Relaxed surfaces of Zr3C2O4Sc2 (P-3m1)

Miller indices refer to the conventional cell with roughly a = 3.3 Å, c = 13.1 Å. A slab's termination, or an adsorbate's site, needn't be the most stable one. Unless it was free, the lattice is the bulk crystal's, which may come from another functional.

A (0001) slab (2 C, 4 O, 2 Sc and 3 Zr atoms), relaxed in RPBE:
11
Lattice="3.3558 0 0 -1.6779 2.9062 0 0 0 27.2719" pbc="T T F"
O 0 1.937 7.438
Sc 1.678 0.969 8.124
O 0 0 9.554
Zr 0 1.937 11.066
C 1.678 0.969 12.212
Zr 0 0 13.636
C 0 1.937 15.06
Zr 1.678 0.969 16.206
O 0 0 17.718
Sc 0 1.937 19.148
O 1.678 0.969 19.834

A (0001) slab with H added as an adsorbate (6 C, 1 H, 12 O, 6 Sc and 9 Zr atoms), relaxed in RPBE with the first 24 atoms held:
34
Lattice="0 5.8124 0 -5.0337 2.9062 0 0 0 27.2719" pbc="T T F"
O -3.356 1.937 6.188
O 0 1.937 6.188
O -1.678 4.844 6.188
Sc -1.678 0.969 6.874
Sc -3.356 3.875 6.874
Sc 0 3.875 6.874
O 0 0 8.304
O -1.678 2.906 8.304
O -3.356 5.812 8.304
Zr -3.356 1.937 9.816
Zr 0 1.937 9.816
Zr -1.678 4.844 9.816
C -1.678 0.969 10.962
C -3.356 3.875 10.962
C 0 3.875 10.962
Zr 0 0 12.386
Zr -1.678 2.906 12.386
Zr -3.356 5.812 12.386
C -3.356 1.937 13.81
C 0 1.937 13.81
C -1.678 4.844 13.81
Zr -1.678 0.969 14.956
Zr -3.356 3.875 14.956
Zr 0 3.875 14.956
O -0.165 0.098 16.3
O -1.513 3.004 16.3
O -3.356 5.62 16.3
Sc 0 1.934 17.852
Sc -1.678 4.84 17.852
O -3.356 3.915 18.603
O -0.037 3.851 18.603
O -1.641 6.757 18.603
Sc -3.356 7.747 19.21
H -3.356 1.941 21.021

A (0001) slab with H added as an adsorbate (6 C, 1 H, 12 O, 6 Sc and 9 Zr atoms), relaxed in RPBE with the first 24 atoms held:
34
Lattice="0 5.8124 0 -5.0337 2.9062 0 0 0 27.2719" pbc="T T F"
O -3.356 1.937 6.188
O 0 1.937 6.188
O -1.678 4.844 6.188
Sc -1.678 0.969 6.874
Sc -3.356 3.875 6.874
Sc 0 3.875 6.874
O 0 0 8.304
O -1.678 2.906 8.304
O -3.356 5.812 8.304
Zr -3.356 1.937 9.816
Zr 0 1.937 9.816
Zr -1.678 4.844 9.816
C -1.678 0.969 10.962
C -3.356 3.875 10.962
C 0 3.875 10.962
Zr 0 0 12.386
Zr -1.678 2.906 12.386
Zr -3.356 5.812 12.386
C -3.356 1.937 13.81
C 0 1.937 13.81
C -1.678 4.844 13.81
Zr -1.678 0.969 14.956
Zr -3.356 3.875 14.956
Zr 0 3.875 14.956
O -1.678 2.906 16.217
O -3.356 5.812 16.217
O 0 0 16.433
Sc 0 1.75 18.07
Sc -3.518 2.031 18.07
Sc -1.516 4.937 18.07
O -1.884 1.088 18.535
O 0 3.637 18.535
O -3.149 3.994 18.535
H 0 0 19.072

A (0001) slab (6 C, 12 O, 6 Sc and 9 Zr atoms), relaxed in RPBE with the first 24 atoms held:
33
Lattice="0 5.8124 0 -5.0337 2.9062 0 0 0 27.2719" pbc="T T F"
O -3.356 1.937 6.188
O 0 1.937 6.188
O -1.678 4.844 6.188
Sc -1.678 0.969 6.874
Sc -3.356 3.875 6.874
Sc 0 3.875 6.874
O 0 0 8.304
O -1.678 2.906 8.304
O -3.356 5.812 8.304
Zr -3.356 1.937 9.816
Zr 0 1.937 9.816
Zr -1.678 4.844 9.816
C -1.678 0.969 10.962
C -3.356 3.875 10.962
C 0 3.875 10.962
Zr 0 0 12.386
Zr -1.678 2.906 12.386
Zr -3.356 5.812 12.386
C -3.356 1.937 13.81
C 0 1.937 13.81
C -1.678 4.844 13.81
Zr -1.678 0.969 14.956
Zr -3.356 3.875 14.956
Zr 0 3.875 14.956
O -5.03 2.906 16.473
O -1.681 2.906 16.473
O -3.356 5.812 16.472
Sc -3.356 1.94 17.902
Sc -5.033 4.844 17.904
Sc -1.679 4.844 17.904
O -1.678 0.969 18.59
O -3.356 3.876 18.594
O 0 3.875 18.59
